Relaxed structures from a DFT study of these cases:
- 1-octanethiol adsorbed on amorphous Si3N4 with 4.3 NH2 and 4.3 NH per nm²
- the reaction OctSH → C8H17S* + H* (by S-H scission, opening one of the surface's Si-N bonds; OctSH = 1-octanethiol) on amorphous Si3N4 with 4.3 NH2 and 4.3 NH per nm²
- the reaction NH2* + OctSH → C8H17S* + NH3 (OctSH = 1-octanethiol) on amorphous Si3N4 with 4.3 NH2 and 4.3 NH per nm²

They can include metastable forms and reference structures, such as a clean host or a free molecule. Learned potentials proposed many of the starting structures, and made any amorphous part.

A slab (C8H74N92SSi62), relaxed in r2SCAN+rVV10 with the first 78 atoms held:
237
Lattice="14.8504 0 0 -0.2059 15.6823 0 0 0 32.5" pbc="T T F"
H 13.02 4.703 6
H 5.492 12.544 6
H 11.577 2.737 6.169
H 2.224 5.796 6.18
H 4.048 10.578 6.169
H 9.546 13.637 6.18
H 4.895 0.087 6.398
H 6.408 2.757 6.418
H 12.217 7.928 6.398
H 13.73 10.598 6.418
H 0.223 4.558 6.589
H 7.545 12.399 6.589
H 4.157 3.87 6.727
H 11.479 11.711 6.727
H 0.017 7.137 6.786
H 7.34 14.978 6.786
Si 12.192 3.86 6.898
Si 4.664 11.701 6.898
H 9.923 7.277 7.009
H 2.395 15.118 7.009
H 13.265 0.943 7.178
H 5.736 8.784 7.178
N 12.342 7.451 7.282
N 4.814 15.292 7.282
H 1.965 1.413 7.474
N 8.97 2.868 7.483
N 0.587 4.529 7.536
Si 2.178 5.07 7.478
H 9.287 9.254 7.474
N 1.441 10.709 7.483
N 7.909 12.37 7.536
Si 9.501 12.911 7.478
N 3.631 4.099 7.553
H 8.647 6.42 7.608
H 5.314 6.986 7.606
N 10.953 11.94 7.553
H 1.118 14.262 7.608
H 12.636 14.827 7.606
Si 7.124 2.7 7.714
N 10.98 4.927 7.706
Si 14.446 10.541 7.714
N 3.452 12.768 7.706
N 5.484 6.014 7.828
N 12.807 13.855 7.828
Si 10.975 6.671 7.867
Si 13.918 7.426 7.882
Si 3.447 14.512 7.867
Si 6.389 15.267 7.882
N 8.33 5.551 8.019
N 0.802 13.392 8.019
N 13.073 3.293 8.276
N 5.545 11.134 8.276
N 2.119 1.667 8.433
Si 9.514 4.366 8.401
N 9.441 9.508 8.433
Si 1.986 12.207 8.401
N 6.909 1.189 8.522
Si 13.011 1.568 8.501
N 14.232 9.03 8.522
Si 5.483 9.41 8.501
Si 4.238 5.205 8.708
Si 11.56 13.046 8.708
Si 14.318 4.451 8.774
Si 6.811 5.541 8.783
N 2.79 6.118 8.84
Si 6.79 12.292 8.774
Si 14.133 13.382 8.783
N 10.112 13.959 8.84
Si 9.845 1.893 8.914
N 6.641 3.792 8.904
Si 2.317 9.734 8.914
N 13.964 11.633 8.904
N 11.346 1.037 8.985
N 3.818 8.878 8.985
N 14.023 6.166 9.137
N 6.495 14.007 9.137
N 10.729 7.092 9.543
N 3.201 14.934 9.543
Si 3.14 1.027 9.627
N 14.387 1.167 9.56
Si 0.963 2.193 9.616
Si 10.461 8.867 9.628
N 6.86 9.009 9.559
Si 8.284 10.034 9.616
N 9.862 3.391 9.788
Si 2.901 7.544 9.838
N 2.332 11.233 9.788
Si 10.225 15.387 9.838
N 9.028 0.708 9.89
N 1.5 8.551 9.892
N 4.625 1.683 9.995
Si 5.542 3.096 10.038
N 0.449 3.79 9.993
N 11.945 9.525 10
Si 12.866 10.936 10.04
N 7.768 11.631 9.999
Si 7.383 1.084 10.216
Si 14.704 8.926 10.217
N 4.678 4.534 10.342
N 6.418 6.385 10.317
N 12 12.375 10.344
N 13.742 14.226 10.317
N 2.149 1.864 10.808
Si 13.796 6.345 10.823
N 9.471 9.707 10.807
Si 6.272 14.184 10.823
Si 14.512 0.032 10.897
Si 6.985 7.872 10.895
N 6.786 2.481 11.096
Si 11.02 6.258 11.1
N 14.115 10.326 11.094
Si 3.497 14.101 11.101
N 6.359 0.111 11.253
N 12.505 5.325 11.266
N 13.678 7.955 11.254
N 4.982 13.166 11.272
Si 10.185 3.415 11.45
Si 2.656 11.257 11.449
Si 5.717 5.369 11.513
N 3.517 7.367 11.458
Si 13.045 13.209 11.511
N 10.844 15.212 11.456
Si 4.933 1.019 11.613
Si 0.704 4.344 11.614
N 0.39 5.977 11.589
N 8.426 7.309 11.616
Si 12.246 8.853 11.616
Si 8.027 12.183 11.622
N 7.716 13.817 11.594
N 0.898 15.148 11.613
N 11.712 2.664 11.834
N 9.952 5.093 11.761
N 4.182 10.499 11.825
N 2.429 12.936 11.763
N 11.073 7.671 12.142
N 3.552 15.515 12.141
N 2.308 4.333 12.225
N 9.631 12.172 12.243
N 13.692 0.747 12.268
Si 11.941 0.949 12.276
Si 2.692 2.67 12.26
N 6.16 8.588 12.261
Si 4.409 8.785 12.271
Si 10.013 10.505 12.26
Si 12.739 3.987 12.398
N 7.162 4.752 12.375
Si 8.516 5.783 12.426
Si 5.207 11.818 12.392
N 14.488 12.594 12.379
Si 0.992 13.625 12.425
N 9.085 2.644 12.509
Si 7.449 3.068 12.541
Si 3.099 5.921 12.543
H 0.528 6.456 12.474
N 1.558 10.496 12.52
Si -0.081 10.909 12.542
Si 10.429 13.768 12.538
H 7.861 14.304 12.472
N 4.339 2.339 12.579
N 14.401 3.466 12.574
N 11.661 10.177 12.585
N 6.871 11.308 12.584
Si 2.146 0.119 12.827
Si 9.463 7.958 12.84
N 4.751 5.659 12.901
N 12.078 13.501 12.899
Si 14.693 1.888 13.224
H 9.499 2.072 13.237
Si 7.164 9.721 13.221
H 1.969 9.896 13.226
N 1.619 1.7 13.308
N 8.94 9.544 13.314
H 4.801 2.634 13.432
H 12.119 10.436 13.452
H 5.064 5.153 13.718
H 12.405 13.013 13.72
N 2.122 6.472 13.834
N 9.458 14.332 13.824
N 11.344 0.925 13.912
N 8.993 6.641 13.879
N 3.805 8.759 13.904
N 1.477 14.487 13.879
N 6.751 2.506 14.028
N 12.317 4.585 13.954
N 14.068 10.341 14.03
N 4.766 12.389 13.96
H 11.407 5.005 14.07
H 3.824 12.74 14.069
H 2.168 7.411 14.196
H 14.161 9.351 14.226
H 9.517 15.274 14.178
H 6.859 1.526 14.26
H 11.605 0.085 14.418
H 11.757 1.702 14.419
H 1.634 5.808 14.413
H 4.051 7.912 14.407
H 4.22 9.529 14.421
H 8.976 13.682 14.422
H 9.555 6.264 14.628
H 2.07 14.099 14.6
H 5.018 11.783 14.73
N 14.054 1.85 14.833
H 6.988 3.061 14.839
H 12.577 4.024 14.753
N 6.517 9.648 14.828
H 14.372 10.857 14.845
H 4.262 1.116 14.999
H 13.948 0.917 15.214
H 6.374 8.699 15.152
H 5.609 14.761 15.159
H 7.25 12.844 15.388
H 14.618 2.395 15.478
H 7.119 10.111 15.499
H 9.148 11.122 15.625
S 2.471 3.365 15.84
H 1.996 1.06 15.909
C 4.148 1.145 16.088
C 5.618 14.947 16.24
H 6.57 0.049 16.427
C 2.757 1.654 16.419
C 7.385 13.147 16.436
H 8.117 13.966 16.436
H 3.479 14.735 16.361
H 4.893 1.863 16.451
H 10.023 12.262 16.646
C 9.27 11.47 16.656
C 4.247 15.454 16.672
H 5.285 12.906 16.842
H 3.041 3.972 16.897
C 6.057 13.677 16.957
H 9.671 10.636 17.236
C 7.958 11.986 17.237
H 7.217 11.179 17.287
H 2.555 1.618 17.492
H 4.196 15.5 17.768
H 6.135 13.874 18.034
H 8.113 12.305 18.273

A slab (C8H74N92SSi62), relaxed in r2SCAN+rVV10 with the first 78 atoms held:
237
Lattice="14.8504 0 0 -0.2059 15.6823 0 0 0 32.5" pbc="T T F"
H 13.02 4.703 6
H 5.492 12.544 6
H 11.577 2.737 6.169
H 2.224 5.796 6.18
H 4.048 10.578 6.169
H 9.546 13.637 6.18
H 4.895 0.087 6.398
H 6.408 2.757 6.418
H 12.217 7.928 6.398
H 13.73 10.598 6.418
H 0.223 4.558 6.589
H 7.545 12.399 6.589
H 4.157 3.87 6.727
H 11.479 11.711 6.727
H 0.017 7.137 6.786
H 7.34 14.978 6.786
Si 12.192 3.86 6.898
Si 4.664 11.701 6.898
H 9.923 7.277 7.009
H 2.395 15.118 7.009
H 13.265 0.943 7.178
H 5.736 8.784 7.178
N 12.342 7.451 7.282
N 4.814 15.292 7.282
H 1.965 1.413 7.474
N 8.97 2.868 7.483
N 0.587 4.529 7.536
Si 2.178 5.07 7.478
H 9.287 9.254 7.474
N 1.441 10.709 7.483
N 7.909 12.37 7.536
Si 9.501 12.911 7.478
N 3.631 4.099 7.553
H 8.647 6.42 7.608
H 5.314 6.986 7.606
N 10.953 11.94 7.553
H 1.118 14.262 7.608
H 12.636 14.827 7.606
Si 7.124 2.7 7.714
N 10.98 4.927 7.706
Si 14.446 10.541 7.714
N 3.452 12.768 7.706
N 5.484 6.014 7.828
N 12.807 13.855 7.828
Si 10.975 6.671 7.867
Si 13.918 7.426 7.882
Si 3.447 14.512 7.867
Si 6.389 15.267 7.882
N 8.33 5.551 8.019
N 0.802 13.392 8.019
N 13.073 3.293 8.276
N 5.545 11.134 8.276
N 2.119 1.667 8.433
Si 9.514 4.366 8.401
N 9.441 9.508 8.433
Si 1.986 12.207 8.401
N 6.909 1.189 8.522
Si 13.011 1.568 8.501
N 14.232 9.03 8.522
Si 5.483 9.41 8.501
Si 4.238 5.205 8.708
Si 11.56 13.046 8.708
Si 14.318 4.451 8.774
Si 6.811 5.541 8.783
N 2.79 6.118 8.84
Si 6.79 12.292 8.774
Si 14.133 13.382 8.783
N 10.112 13.959 8.84
Si 9.845 1.893 8.914
N 6.641 3.792 8.904
Si 2.317 9.734 8.914
N 13.964 11.633 8.904
N 11.346 1.037 8.985
N 3.818 8.878 8.985
N 14.023 6.166 9.137
N 6.495 14.007 9.137
N 10.729 7.092 9.543
N 3.201 14.934 9.543
Si 3.141 1.028 9.627
N 14.391 1.171 9.553
Si 0.963 2.197 9.616
Si 10.462 8.867 9.626
N 6.861 9.009 9.56
Si 8.286 10.035 9.617
N 9.85 3.393 9.784
Si 2.901 7.545 9.838
N 2.33 11.232 9.788
Si 10.227 15.387 9.838
N 9.03 0.709 9.893
N 1.498 8.551 9.892
N 4.627 1.683 9.997
Si 5.545 3.096 10.041
N 0.435 3.789 10.009
N 11.947 9.524 9.99
Si 12.86 10.94 10.036
N 7.773 11.632 9.997
Si 7.384 1.085 10.216
Si 14.702 8.925 10.219
N 4.677 4.534 10.344
N 6.42 6.384 10.317
N 11.999 12.379 10.342
N 13.737 14.24 10.307
N 2.155 1.875 10.802
Si 13.802 6.337 10.823
N 9.474 9.707 10.809
Si 6.275 14.186 10.824
Si 14.516 0.041 10.891
Si 6.985 7.871 10.895
N 6.794 2.484 11.093
Si 11.03 6.259 11.104
N 14.084 10.314 11.113
Si 3.5 14.102 11.099
N 6.36 0.113 11.254
N 12.517 5.324 11.291
N 13.68 7.946 11.253
N 4.984 13.167 11.269
Si 10.178 3.413 11.439
Si 2.656 11.258 11.45
Si 5.72 5.367 11.512
N 3.516 7.368 11.457
Si 13.044 13.223 11.501
N 10.85 15.208 11.454
Si 4.93 1.014 11.614
Si 0.696 4.338 11.636
N 0.395 5.975 11.594
N 8.428 7.307 11.614
Si 12.262 8.87 11.611
Si 8.028 12.185 11.623
N 7.719 13.818 11.593
N 0.906 15.16 11.601
N 11.705 2.651 11.782
N 9.957 5.093 11.757
N 4.182 10.504 11.832
N 2.432 12.937 11.758
N 11.086 7.675 12.147
N 3.552 15.514 12.141
N 2.306 4.331 12.242
N 13.696 0.755 12.259
Si 11.943 0.95 12.271
Si 2.697 2.668 12.257
N 6.159 8.584 12.262
Si 4.407 8.787 12.274
Si 10.011 10.506 12.265
N 9.631 12.173 12.252
N 14.496 12.611 12.338
Si 12.715 3.942 12.4
N 7.164 4.752 12.378
Si 8.52 5.78 12.421
Si 5.209 11.824 12.396
Si 0.996 13.636 12.408
N 9.088 2.657 12.518
Si 7.448 3.066 12.543
Si 3.102 5.924 12.542
H 0.561 6.48 12.459
N 1.549 10.488 12.505
Si -0.081 10.933 12.539
Si 10.431 13.772 12.542
H 7.871 14.306 12.471
N 4.347 2.343 12.577
N 14.39 3.479 12.624
N 11.65 10.165 12.6
N 6.872 11.305 12.579
Si 2.146 0.125 12.832
Si 9.466 7.958 12.835
N 4.753 5.662 12.899
N 12.082 13.497 12.896
Si 14.699 1.877 13.247
H 9.504 2.065 13.229
Si 7.158 9.721 13.218
H 1.96 9.917 13.235
N 1.63 1.709 13.307
N 8.933 9.539 13.312
H 12.181 10.559 13.37
H 4.796 2.586 13.454
H 5.082 5.176 13.721
H 12.421 13.028 13.724
N 2.132 6.479 13.835
N 9.456 14.367 13.811
N 11.34 0.979 13.901
N 9.002 6.639 13.877
N 3.797 8.765 13.903
N 1.462 14.489 13.868
N 6.751 2.493 14.031
N 12.136 4.284 13.991
H 11.232 4.736 14.033
H 13.221 7.12 14.025
N 14.056 10.472 14.046
N 4.782 12.416 13.956
H 3.871 12.841 14.06
H 6.861 1.504 14.23
H 2.145 7.427 14.176
H 9.575 15.31 14.154
H 11.694 1.822 14.355
H 1.611 5.832 14.404
H 4.027 7.918 14.412
H 4.215 9.533 14.419
H 14.149 9.513 14.37
H 11.658 0.196 14.463
H 9.015 13.734 14.457
H 12.786 4.758 14.606
H 9.572 6.251 14.614
H 2.023 14.111 14.617
H 5.004 11.823 14.745
N 14.094 1.714 14.849
H 7.05 3.015 14.845
N 6.496 9.666 14.817
H 14.306 11.093 14.805
H 11.567 8.991 14.938
H 14.089 0.754 15.171
S 13.805 7.095 15.242
H 6.382 8.725 15.176
H 9.902 10.683 15.413
H 14.595 2.269 15.53
H 7.056 10.183 15.484
H 8.074 12.178 15.534
H 6.326 14.039 15.526
H 11.538 6.673 15.931
C 11.764 8.835 16.003
C 12.284 7.424 16.202
H 12.557 9.542 16.268
H 9.693 8.494 16.507
C 10.077 10.609 16.492
C 8.273 12.36 16.601
H 9.056 13.129 16.637
C 6.548 14.203 16.584
H 10.904 11.292 16.723
H 7.326 14.969 16.658
C 10.505 9.176 16.791
H 5.646 14.599 17.055
H 12.566 7.242 17.242
H 8.06 10.29 17.19
C 8.823 11.08 17.22
H 6.212 12.156 17.178
C 7.007 12.909 17.245
H 10.676 9.04 17.866
H 9.034 11.241 18.283
H 7.184 13.072 18.314

A slab (H56N92Si62), relaxed in r2SCAN+rVV10 with the first 78 atoms held:
210
Lattice="14.8504 0 0 -0.2059 15.6823 0 0 0 32.5" pbc="T T F"
H 13.02 4.703 6
H 5.492 12.544 6
H 11.577 2.737 6.169
H 2.224 5.796 6.18
H 4.048 10.578 6.169
H 9.546 13.637 6.18
H 4.895 0.087 6.398
H 6.408 2.757 6.418
H 12.217 7.928 6.398
H 13.73 10.598 6.418
H 0.223 4.558 6.589
H 7.545 12.399 6.589
H 4.157 3.87 6.727
H 11.479 11.711 6.727
H 0.017 7.137 6.786
H 7.34 14.978 6.786
Si 12.192 3.86 6.898
Si 4.664 11.701 6.898
H 9.923 7.277 7.009
H 2.395 15.118 7.009
H 13.265 0.943 7.178
H 5.736 8.784 7.178
N 12.342 7.451 7.282
N 4.814 15.292 7.282
H 1.965 1.413 7.474
N 8.97 2.868 7.483
N 0.587 4.529 7.536
Si 2.178 5.07 7.478
H 9.287 9.254 7.474
N 1.441 10.709 7.483
N 7.909 12.37 7.536
Si 9.501 12.911 7.478
N 3.631 4.099 7.553
H 8.647 6.42 7.608
H 5.314 6.986 7.606
N 10.953 11.94 7.553
H 1.118 14.262 7.608
H 12.636 14.827 7.606
Si 7.124 2.7 7.714
N 10.98 4.927 7.706
Si 14.446 10.541 7.714
N 3.452 12.768 7.706
N 5.484 6.014 7.828
N 12.807 13.855 7.828
Si 10.975 6.671 7.867
Si 13.918 7.426 7.882
Si 3.447 14.512 7.867
Si 6.389 15.267 7.882
N 8.33 5.551 8.019
N 0.802 13.392 8.019
N 13.073 3.293 8.276
N 5.545 11.134 8.276
N 2.119 1.667 8.433
Si 9.514 4.366 8.401
N 9.441 9.508 8.433
Si 1.986 12.207 8.401
N 6.909 1.189 8.522
Si 13.011 1.568 8.501
N 14.232 9.03 8.522
Si 5.483 9.41 8.501
Si 4.238 5.205 8.708
Si 11.56 13.046 8.708
Si 14.318 4.451 8.774
Si 6.811 5.541 8.783
N 2.79 6.118 8.84
Si 6.79 12.292 8.774
Si 14.133 13.382 8.783
N 10.112 13.959 8.84
Si 9.845 1.893 8.914
N 6.641 3.792 8.904
Si 2.317 9.734 8.914
N 13.964 11.633 8.904
N 11.346 1.037 8.985
N 3.818 8.878 8.985
N 14.023 6.166 9.137
N 6.495 14.007 9.137
N 10.729 7.092 9.543
N 3.201 14.934 9.543
Si 3.137 1.026 9.628
N 14.387 1.169 9.559
Si 0.962 2.193 9.615
Si 10.462 8.868 9.627
N 6.861 9.01 9.56
Si 8.286 10.037 9.616
N 9.851 3.393 9.784
Si 2.902 7.545 9.838
N 2.334 11.231 9.787
Si 10.227 15.387 9.84
N 9.03 0.712 9.897
N 1.5 8.549 9.89
N 4.622 1.684 9.998
Si 5.542 3.095 10.04
N 0.448 3.791 9.996
N 11.946 9.524 9.998
Si 12.866 10.937 10.039
N 7.772 11.634 9.997
Si 7.381 1.084 10.216
Si 14.705 8.925 10.216
N 4.678 4.535 10.344
N 6.421 6.386 10.317
N 12.001 12.376 10.344
N 13.741 14.233 10.317
N 2.148 1.867 10.807
Si 13.805 6.343 10.824
N 9.473 9.709 10.808
Si 6.272 14.184 10.824
Si 14.516 0.039 10.904
Si 6.988 7.874 10.896
N 6.79 2.484 11.094
Si 11.026 6.259 11.104
N 14.111 10.322 11.094
Si 3.495 14.097 11.099
N 6.357 0.112 11.252
N 12.517 5.327 11.289
N 13.681 7.952 11.255
N 4.982 13.163 11.267
Si 10.172 3.414 11.441
Si 2.659 11.254 11.45
Si 5.72 5.371 11.511
N 3.519 7.367 11.458
Si 13.045 13.213 11.509
N 10.851 15.213 11.457
Si 4.924 1.011 11.613
Si 0.704 4.343 11.618
N 0.404 5.98 11.584
N 8.43 7.309 11.615
Si 12.252 8.857 11.614
Si 8.029 12.186 11.621
N 7.716 13.819 11.595
N 0.901 15.144 11.612
N 11.695 2.65 11.793
N 9.956 5.092 11.761
N 4.184 10.501 11.834
N 2.428 12.931 11.76
N 11.08 7.671 12.145
N 3.549 15.509 12.14
N 2.306 4.325 12.242
N 9.634 12.176 12.243
N 13.706 0.768 12.273
Si 11.959 0.947 12.272
Si 2.689 2.657 12.265
N 6.165 8.586 12.265
Si 4.414 8.786 12.274
Si 10.016 10.509 12.261
Si 12.725 3.939 12.371
N 7.164 4.755 12.377
Si 8.519 5.784 12.425
Si 5.212 11.824 12.397
N 14.487 12.591 12.372
Si 0.992 13.62 12.423
N 9.082 2.67 12.53
Si 7.438 3.07 12.543
Si 3.102 5.92 12.538
H 0.562 6.466 12.462
N 1.557 10.485 12.51
Si -0.079 10.909 12.539
Si 10.433 13.772 12.544
H 7.863 14.306 12.474
N 4.341 2.336 12.581
N 14.389 3.479 12.578
N 11.664 10.179 12.583
N 6.875 11.305 12.578
Si 2.144 0.109 12.837
Si 9.467 7.96 12.838
N 4.753 5.66 12.901
N 12.084 13.507 12.899
H 9.462 1.996 13.184
Si 7.17 9.724 13.223
H 1.969 9.906 13.233
N 1.628 1.688 13.316
Si 14.716 1.913 13.274
N 8.946 9.545 13.315
H 12.124 10.436 13.45
H 4.789 2.582 13.457
H 5.08 5.158 13.715
H 12.418 13.032 13.724
N 2.115 6.484 13.821
N 9.459 14.352 13.823
N 11.356 0.974 13.908
N 9 6.641 13.878
N 3.821 8.755 13.913
N 1.47 14.475 13.878
N 6.739 2.493 14.028
N 12.198 4.255 14.003
N 14.076 10.345 14.032
N 4.787 12.414 13.956
H 11.27 4.656 14.071
H 3.872 12.824 14.073
H 6.817 1.499 14.21
H 2.232 7.41 14.203
H 9.631 15.271 14.207
H 11.516 1.894 14.31
H 14.216 9.366 14.253
H 4.109 7.922 14.416
H 4.219 9.542 14.419
H 11.781 0.284 14.518
H 12.837 4.826 14.543
H 1.715 5.812 14.457
H 9.021 13.701 14.455
H 9.574 6.262 14.617
H 2.037 14.098 14.622
H 5.044 11.843 14.749
H 7.063 2.99 14.848
N 6.528 9.659 14.832
H 14.348 10.895 14.837
N 14.258 1.947 14.919
H 13.374 2.355 15.179
H 6.406 8.712 15.171
H 14.509 1.166 15.505
H 7.125 10.142 15.494

A slab (C8H71N91SSi62), relaxed in r2SCAN+rVV10 with the first 78 atoms held:
233
Lattice="14.8504 0 0 -0.2059 15.6823 0 0 0 32.5" pbc="T T F"
H 13.02 4.703 6
H 5.492 12.544 6
H 11.577 2.737 6.169
H 2.224 5.796 6.18
H 4.048 10.578 6.169
H 9.546 13.637 6.18
H 4.895 0.087 6.398
H 6.408 2.757 6.418
H 12.217 7.928 6.398
H 13.73 10.598 6.418
H 0.223 4.558 6.589
H 7.545 12.399 6.589
H 4.157 3.87 6.727
H 11.479 11.711 6.727
H 0.017 7.137 6.786
H 7.34 14.978 6.786
Si 12.192 3.86 6.898
Si 4.664 11.701 6.898
H 9.923 7.277 7.009
H 2.395 15.118 7.009
H 13.265 0.943 7.178
H 5.736 8.784 7.178
N 12.342 7.451 7.282
N 4.814 15.292 7.282
H 1.965 1.413 7.474
N 8.97 2.868 7.483
N 0.587 4.529 7.536
Si 2.178 5.07 7.478
H 9.287 9.254 7.474
N 1.441 10.709 7.483
N 7.909 12.37 7.536
Si 9.501 12.911 7.478
N 3.631 4.099 7.553
H 8.647 6.42 7.608
H 5.314 6.986 7.606
N 10.953 11.94 7.553
H 1.118 14.262 7.608
H 12.636 14.827 7.606
Si 7.124 2.7 7.714
N 10.98 4.927 7.706
Si 14.446 10.541 7.714
N 3.452 12.768 7.706
N 5.484 6.014 7.828
N 12.807 13.855 7.828
Si 10.975 6.671 7.867
Si 13.918 7.426 7.882
Si 3.447 14.512 7.867
Si 6.389 15.267 7.882
N 8.33 5.551 8.019
N 0.802 13.392 8.019
N 13.073 3.293 8.276
N 5.545 11.134 8.276
N 2.119 1.667 8.433
Si 9.514 4.366 8.401
N 9.441 9.508 8.433
Si 1.986 12.207 8.401
N 6.909 1.189 8.522
Si 13.011 1.568 8.501
N 14.232 9.03 8.522
Si 5.483 9.41 8.501
Si 4.238 5.205 8.708
Si 11.56 13.046 8.708
Si 14.318 4.451 8.774
Si 6.811 5.541 8.783
N 2.79 6.118 8.84
Si 6.79 12.292 8.774
Si 14.133 13.382 8.783
N 10.112 13.959 8.84
Si 9.845 1.893 8.914
N 6.641 3.792 8.904
Si 2.317 9.734 8.914
N 13.964 11.633 8.904
N 11.346 1.037 8.985
N 3.818 8.878 8.985
N 14.023 6.166 9.137
N 6.495 14.007 9.137
N 10.729 7.092 9.543
N 3.201 14.934 9.543
Si 3.139 1.025 9.628
N 14.387 1.167 9.562
Si 0.961 2.192 9.616
Si 10.462 8.869 9.627
N 6.861 9.011 9.559
Si 8.286 10.038 9.617
N 9.854 3.39 9.786
Si 2.903 7.545 9.837
N 2.334 11.23 9.786
Si 10.226 15.388 9.839
N 9.027 0.709 9.89
N 1.5 8.549 9.89
N 4.621 1.685 9.997
Si 5.54 3.097 10.037
N 0.448 3.789 9.996
N 11.948 9.523 9.999
Si 12.866 10.936 10.04
N 7.77 11.634 10
Si 7.382 1.084 10.217
Si 14.705 8.925 10.216
N 4.676 4.535 10.344
N 6.419 6.388 10.315
N 12.002 12.375 10.345
N 13.744 14.225 10.316
N 2.148 1.863 10.808
Si 13.797 6.343 10.822
N 9.475 9.712 10.808
Si 6.275 14.183 10.825
Si 14.513 0.03 10.899
Si 6.987 7.875 10.895
N 6.775 2.479 11.101
Si 11.018 6.259 11.096
N 14.115 10.324 11.094
Si 3.501 14.097 11.098
N 6.358 0.11 11.251
N 12.505 5.327 11.27
N 13.682 7.952 11.255
N 4.985 13.163 11.27
Si 10.177 3.417 11.447
Si 2.659 11.253 11.446
Si 5.72 5.371 11.51
N 3.517 7.366 11.458
Si 13.049 13.206 11.512
N 10.847 15.22 11.456
Si 4.932 1.017 11.613
Si 0.696 4.334 11.623
N 0.386 5.968 11.597
N 8.428 7.313 11.615
Si 12.251 8.853 11.616
Si 8.031 12.185 11.626
N 7.717 13.818 11.598
N 0.896 15.145 11.619
N 9.947 5.096 11.747
N 11.706 2.664 11.808
N 4.185 10.499 11.827
N 2.431 12.931 11.753
N 11.08 7.666 12.148
N 3.552 15.513 12.136
N 2.3 4.324 12.249
N 9.635 12.177 12.246
N 13.687 0.749 12.269
Si 11.941 0.959 12.273
Si 2.687 2.66 12.26
N 6.163 8.587 12.263
Si 4.414 8.787 12.272
Si 10.017 10.509 12.263
Si 12.723 3.977 12.39
N 7.162 4.756 12.372
Si 8.519 5.785 12.422
Si 5.212 11.819 12.396
N 14.492 12.59 12.375
Si 0.997 13.617 12.422
N 9.076 2.65 12.508
Si 7.44 3.072 12.542
Si 3.101 5.921 12.54
H 0.539 6.459 12.472
N 1.561 10.486 12.511
Si -0.077 10.907 12.541
Si 10.437 13.775 12.543
H 7.876 14.313 12.471
N 4.33 2.328 12.594
N 14.387 3.45 12.574
N 11.665 10.176 12.584
N 6.874 11.305 12.586
Si 2.149 0.105 12.834
Si 9.466 7.958 12.843
N 4.751 5.657 12.9
N 12.086 13.505 12.894
Si 14.697 1.871 13.235
H 9.476 2.064 13.23
Si 7.171 9.72 13.225
H 1.975 9.907 13.233
N 1.611 1.688 13.307
N 8.947 9.545 13.316
H 4.807 2.621 13.44
H 12.128 10.438 13.448
H 5.082 5.168 13.719
H 12.433 13.083 13.743
N 2.123 6.484 13.828
N 9.467 14.367 13.813
N 11.37 0.985 13.915
N 12.199 4.487 13.949
N 9 6.636 13.876
N 3.816 8.761 13.909
N 1.497 14.464 13.872
N 6.737 2.514 14.032
H 11.729 5.375 14.032
N 14.08 10.345 14.033
N 4.775 12.393 13.961
H 3.839 12.753 14.086
H 6.802 1.523 14.235
H 2.209 7.419 14.196
H 9.626 15.294 14.182
H 11.506 1.895 14.346
H 14.228 9.371 14.268
H 1.666 5.826 14.437
H 4.088 7.926 14.417
H 4.214 9.545 14.418
H 11.764 0.283 14.532
H 9.022 13.73 14.453
H 9.57 6.232 14.605
H 2.084 14.079 14.597
H 12.787 4.283 14.744
H 5.058 11.819 14.744
H 7.05 3.025 14.848
N 6.537 9.633 14.836
H 14.323 10.91 14.836
H 6.383 8.68 15.144
H 6.816 13.886 15.087
S 14.036 1.786 15.292
H 4.952 15.512 15.267
H 3.323 1.499 15.456
H 1.314 2.91 15.467
H 7.162 10.068 15.504
H 1.298 0.227 15.915
C 0.74 2.279 16.145
H 8.583 12.452 16.123
C 7.035 14.008 16.153
H 7.717 14.861 16.248
C 5.016 15.556 16.363
C 3.065 1.259 16.495
H 5.808 0.769 16.609
C 1.555 1.059 16.572
H 3.034 14.804 16.606
H 6.992 11.912 16.661
C 7.698 12.746 16.693
H 5.06 13.45 16.748
C 3.814 0.001 16.929
C 5.729 14.311 16.872
H 0.431 2.887 16.997
H 3.385 2.116 17.099
H 1.263 0.755 17.584
H 8.004 12.874 17.734
H 5.908 14.404 17.95
H 3.639 15.626 18.023
